Relaxed structures: R-3m RbHoO2(10-14) on R-3c Al2O3(11-23)

3 cells of RbHoO2(10-14) on 2 of Al2O3(11-23), with [12-3-1] along [3-2-1-1]; the film is strained by +4.8% and −1.6% in the plane and −0.5% along its normal. The learned potential PET-MAD placed the film on the substrate, for up to three pairs of terminations. DFT then relaxed up to 6 Å on each side of the interface, with the rest of the substrate held and the rest of the film rigid, and the same atoms of each slab alone.

The interface (64 Al, 24 Ho, 144 O and 24 Rb atoms), relaxed in r2SCAN+rVV10:
256
Lattice="-2.9097 7.9246 0 -10.229 0 0 0 0 50.4" pbc="T T F"
Al -5.813 0.337 7.336
Al -0.699 0.337 7.336
O -7.489 0.616 7.346
O -2.375 0.616 7.346
O -6.798 3.357 7.506
O -1.683 3.357 7.506
O -11.247 5.739 7.53
O -6.132 5.739 7.53
O -9.153 3.881 7.617
O -4.039 3.881 7.617
Al -7.748 4.957 7.69
Al -2.634 4.957 7.69
O -9.819 1.463 7.843
O -4.705 1.463 7.843
Al -8.183 2.3 7.831
Al -3.068 2.3 7.831
O -8.63 6.601 7.763
O -3.515 6.601 7.763
Al -10.634 4.222 8.521
Al -5.519 4.222 8.521
Al -10.568 6.993 8.544
Al -5.453 6.993 8.544
O -7.453 4.918 9.514
O -2.339 4.918 9.514
Al -9.975 1.388 9.704
Al -4.86 1.388 9.704
O -8.221 2.165 9.672
O -3.106 2.165 9.672
O -11.852 7.645 9.652
O -6.737 7.645 9.652
O -6.328 0.231 9.777
O -1.214 0.231 9.777
O -9.946 5.72 9.818
O -4.831 5.72 9.818
Al -8.204 6.515 9.897
Al -3.09 6.515 9.897
O -10.776 3.009 9.991
O -5.661 3.009 9.991
Al -7.439 3.528 10.659
Al -2.324 3.528 10.659
Al -7.76 0.737 10.888
Al -2.645 0.737 10.888
O -9.59 1.24 11.553
O -4.476 1.24 11.553
O -8.905 4.016 11.71
O -3.791 4.016 11.71
Al -10.02 5.634 11.711
Al -4.905 5.634 11.711
O -8.23 6.443 11.71
O -3.115 6.443 11.71
O -7.023 2.07 11.945
O -1.909 2.07 11.945
Al -10.348 2.879 11.944
Al -5.233 2.879 11.944
O -11.462 4.497 11.945
O -6.348 4.497 11.945
O -10.787 7.27 12.114
O -5.673 7.27 12.114
Al -12.577 7.768 12.752
Al -7.463 7.768 12.752
Al -7.79 5.013 12.984
Al -2.676 5.013 12.984
O -9.58 5.512 13.622
O -4.466 5.512 13.622
O -5.995 0.361 13.791
O -0.881 0.361 13.791
Al -7.11 1.978 13.792
Al -1.996 1.978 13.792
O -10.435 2.788 13.791
O -5.32 2.788 13.791
O -8.553 0.841 14.025
O -3.438 0.841 14.025
O -12.138 6.339 14.025
O -7.023 6.339 14.025
Al -10.348 7.148 14.024
Al -5.233 7.148 14.024
O -7.878 3.615 14.194
O -2.763 3.615 14.194
Al -9.668 4.113 14.832
Al -4.553 4.113 14.832
Al -9.995 1.358 15.065
Al -4.881 1.358 15.065
O -6.671 1.856 15.703
O -1.556 1.856 15.703
O -11.11 4.63 15.872
O -5.995 4.63 15.872
Al -12.225 6.247 15.872
Al -7.11 6.247 15.872
O -10.435 7.057 15.872
O -5.32 7.057 15.872
O -9.228 2.683 16.106
O -4.114 2.683 16.106
Al -7.438 3.492 16.105
Al -2.323 3.492 16.105
O -8.553 5.11 16.106
O -3.438 5.11 16.106
O -12.992 7.884 16.275
O -7.878 7.884 16.275
Al -6.758 0.457 16.913
Al -1.643 0.457 16.913
Al -9.995 5.627 17.145
Al -4.881 5.627 17.145
O -11.785 6.125 17.783
O -6.671 6.125 17.783
O -8.2 0.974 17.952
O -3.086 0.974 17.952
Al -9.315 2.592 17.953
Al -4.201 2.592 17.953
O -7.525 3.401 17.952
O -2.411 3.401 17.952
O -10.753 1.462 18.176
O -5.64 1.456 18.187
O -9.211 6.939 18.167
O -4.087 6.937 18.152
Al -12.536 7.78 18.189
Al -7.426 7.775 18.198
O -10.068 4.226 18.363
O -4.964 4.221 18.361
Al -11.87 4.718 18.993
Al -6.748 4.71 19.013
Al -1.985 1.958 19.217
Al -7.082 1.986 19.254
O -8.884 2.455 19.942
O -3.769 2.451 19.919
Al -9.281 6.841 19.97
Al -4.144 6.815 19.953
O -12.626 7.673 20.046
O -3.081 5.228 20.068
O -8.195 5.257 20.089
O -7.542 7.69 20.074
O -5.608 5.73 20.243
O -7.132 0.54 20.345
O -1.983 0.518 20.294
O -11.4 3.276 20.262
O -6.323 3.288 20.308
Al -9.635 4.093 20.284
Al -4.59 4.06 20.309
O -10.715 5.707 20.261
Al -9.063 1.124 21.261
Al -3.973 1.174 21.279
Al -12.106 6.283 21.298
Al -6.98 6.317 21.293
Al -1.713 0.465 22.04
O -3.711 6.783 22.015
Al -6.842 0.461 22.098
Al -1.247 3.165 22.081
O -8.857 6.777 22.116
O -9.8 4.027 22.219
O -4.694 4.031 22.164
O -10.492 1.512 22.32
O -5.4 1.508 22.316
O -2.629 2.034 22.311
O -11.352 7.547 22.291
O -6.231 7.587 22.299
O -7.815 2.017 22.466
Al -6.318 3.162 22.474
O -2.043 4.794 22.517
O -7.087 4.94 22.546
Al -3.711 5.242 22.883
Al -8.778 5.226 22.959
O -6.438 3.203 24.419
Ho -8.764 2.483 24.573
Rb -3.607 2.533 24.635
O -4.019 5.621 24.559
O -8.665 5.246 24.74
Rb -5.826 0.177 24.834
Ho -6.268 5.462 24.767
Rb -11.353 5.608 24.864
Ho -0.812 0.156 25.008
O -8.873 0.45 25.043
O -10.99 2.372 25.108
O -5.954 7.667 25.219
O -8.727 2.906 26.952
O -6.371 5.372 26.977
O -0.905 0.139 27.147
Rb -5.934 2.518 27.201
Ho -10.975 2.527 27.322
Rb -3.457 5.02 27.289
Ho -8.596 5.109 27.324
Ho -6.123 7.779 27.37
Rb -11.198 7.817 27.481
O -3.045 2.144 27.611
O -10.85 4.81 27.615
O -8.39 7.429 27.601
O -11.023 2.517 29.612
O -8.583 5.158 29.612
O -6.144 7.8 29.612
Rb -8.204 2.194 29.866
Ho -3.087 2.197 29.866
Ho -10.876 4.839 29.866
Rb -5.764 4.836 29.866
Ho -8.436 7.48 29.866
Rb -3.324 7.477 29.866
O -5.379 1.874 30.121
O -2.939 4.516 30.121
O -10.729 7.157 30.121
O -3.114 2.282 32.142
O -10.903 4.923 32.142
O -8.463 7.565 32.142
Rb -10.523 1.959 32.396
Ho -5.406 1.963 32.395
Rb -8.083 4.601 32.396
Ho -2.967 4.604 32.395
Ho -10.756 7.246 32.395
Rb -5.644 7.242 32.396
O -7.699 1.639 32.651
O -5.259 4.281 32.651
O -2.819 6.922 32.651
O -5.433 2.047 34.671
O -2.993 4.689 34.671
O -10.783 7.33 34.671
Ho -7.726 1.728 34.925
Rb -2.614 1.725 34.926
Rb -10.403 4.366 34.926
Ho -5.286 4.37 34.925
Rb -7.963 7.008 34.926
Ho -2.846 7.011 34.925
O -10.018 1.405 35.18
O -7.578 4.046 35.18
O -5.139 6.688 35.18
O -7.753 1.812 37.201
O -5.313 4.454 37.201
O -2.873 7.095 37.201
Ho -10.046 1.493 37.454
Rb -4.933 1.49 37.455
Ho -7.606 4.135 37.454
Rb -2.493 4.131 37.455
Rb -10.283 6.773 37.455
Ho -5.166 6.776 37.454
O -2.109 1.17 37.71
O -9.898 3.811 37.71
O -7.458 6.453 37.71
O -10.091 1.532 39.745
O -7.651 4.174 39.745
O -5.211 6.815 39.745
Ho -2.114 1.19 40.031
Rb -7.308 1.275 40.036
Ho -9.903 3.831 40.031
Rb -4.868 3.917 40.036
Ho -7.463 6.473 40.031
Rb -2.429 6.558 40.036
O -4.439 0.908 40.249
O -2 3.55 40.249
O -9.789 6.191 40.249
O -2.208 1.279 42.289
O -9.998 3.92 42.289
O -7.558 6.562 42.289
Ho -4.557 1.032 42.406
Ho -2.118 3.673 42.406
Ho -9.907 6.315 42.406
O -6.764 0.625 42.671
O -4.324 3.267 42.671
O -12.113 5.908 42.671
Rb -9.633 1.032 42.96
Rb -7.194 3.673 42.96
Rb -4.754 6.315 42.96

The strained slab of R-3m RbHoO2(10-14) alone (24 Ho, 48 O and 24 Rb atoms), relaxed in r2SCAN+rVV10:
96
Lattice="-2.9097 7.9246 0 -10.229 0 0 0 0 32" pbc="T T F"
Rb -5.978 0.016 6.828
Rb -3.538 2.657 6.826
Rb -11.328 5.299 6.825
O -8.86 0.454 7.071
O -6.42 3.096 7.071
O -3.981 5.737 7.071
Ho -0.827 0.037 7.326
Ho -8.617 2.678 7.326
Ho -6.177 5.32 7.326
O -10.949 2.414 7.427
O -8.509 5.056 7.427
O -6.069 7.697 7.427
O -0.942 0.154 9.45
O -8.731 2.795 9.45
O -6.292 5.437 9.45
Rb -5.864 2.422 9.679
Ho -11.047 2.508 9.672
Ho -8.607 5.15 9.672
Rb -3.424 5.063 9.679
Rb -11.214 7.705 9.679
Ho -6.167 7.791 9.672
O -3.063 2.156 9.931
O -10.852 4.797 9.931
O -8.413 7.439 9.931
O -11.048 2.523 11.954
O -8.608 5.165 11.954
O -6.168 7.806 11.954
Rb -8.228 2.201 12.208
Ho -3.111 2.204 12.207
Ho -10.901 4.846 12.207
Rb -5.788 4.842 12.208
Ho -8.461 7.487 12.207
Rb -3.349 7.484 12.208
O -5.404 1.881 12.463
O -2.964 4.522 12.463
O -10.753 7.164 12.463
O -3.138 2.289 14.484
O -10.927 4.93 14.484
O -8.488 7.572 14.484
Rb -10.548 1.966 14.738
Ho -5.431 1.969 14.737
Rb -8.108 4.608 14.738
Ho -2.991 4.611 14.737
Rb -5.668 7.249 14.738
Ho -10.78 7.253 14.737
O -7.723 1.646 14.993
O -5.283 4.288 14.993
O -2.844 6.929 14.993
O -5.458 2.054 17.013
O -3.018 4.695 17.013
O -10.807 7.337 17.013
Ho -7.75 1.735 17.267
Rb -2.638 1.731 17.268
Rb -10.427 4.373 17.268
Ho -5.311 4.376 17.267
Rb -7.988 7.014 17.268
Ho -2.871 7.018 17.267
O -10.043 1.411 17.522
O -7.603 4.053 17.522
O -5.163 6.694 17.522
O -7.777 1.819 19.543
O -5.338 4.461 19.543
O -2.898 7.102 19.543
Ho -10.07 1.5 19.797
Rb -4.958 1.497 19.797
Ho -7.63 4.141 19.797
Rb -2.518 4.138 19.797
Rb -10.307 6.78 19.797
Ho -5.19 6.783 19.797
O -2.133 1.176 20.052
O -9.922 3.818 20.052
O -7.483 6.46 20.052
O -10.115 1.539 22.087
O -7.676 4.18 22.087
O -5.236 6.822 22.087
Ho -2.139 1.196 22.373
Rb -7.333 1.282 22.379
Ho -9.928 3.838 22.373
Rb -4.893 3.923 22.379
Ho -7.488 6.479 22.373
Rb -2.453 6.565 22.379
O -4.464 0.915 22.591
O -2.024 3.557 22.591
O -9.813 6.198 22.591
O -2.233 1.286 24.632
O -10.022 3.927 24.632
O -7.582 6.569 24.632
Ho -4.582 1.038 24.748
Ho -2.142 3.68 24.748
Ho -9.931 6.321 24.748
O -6.788 0.632 25.013
O -4.348 3.273 25.013
O -12.138 5.915 25.013
Rb -9.658 1.038 25.302
Rb -7.218 3.68 25.302
Rb -4.778 6.321 25.302
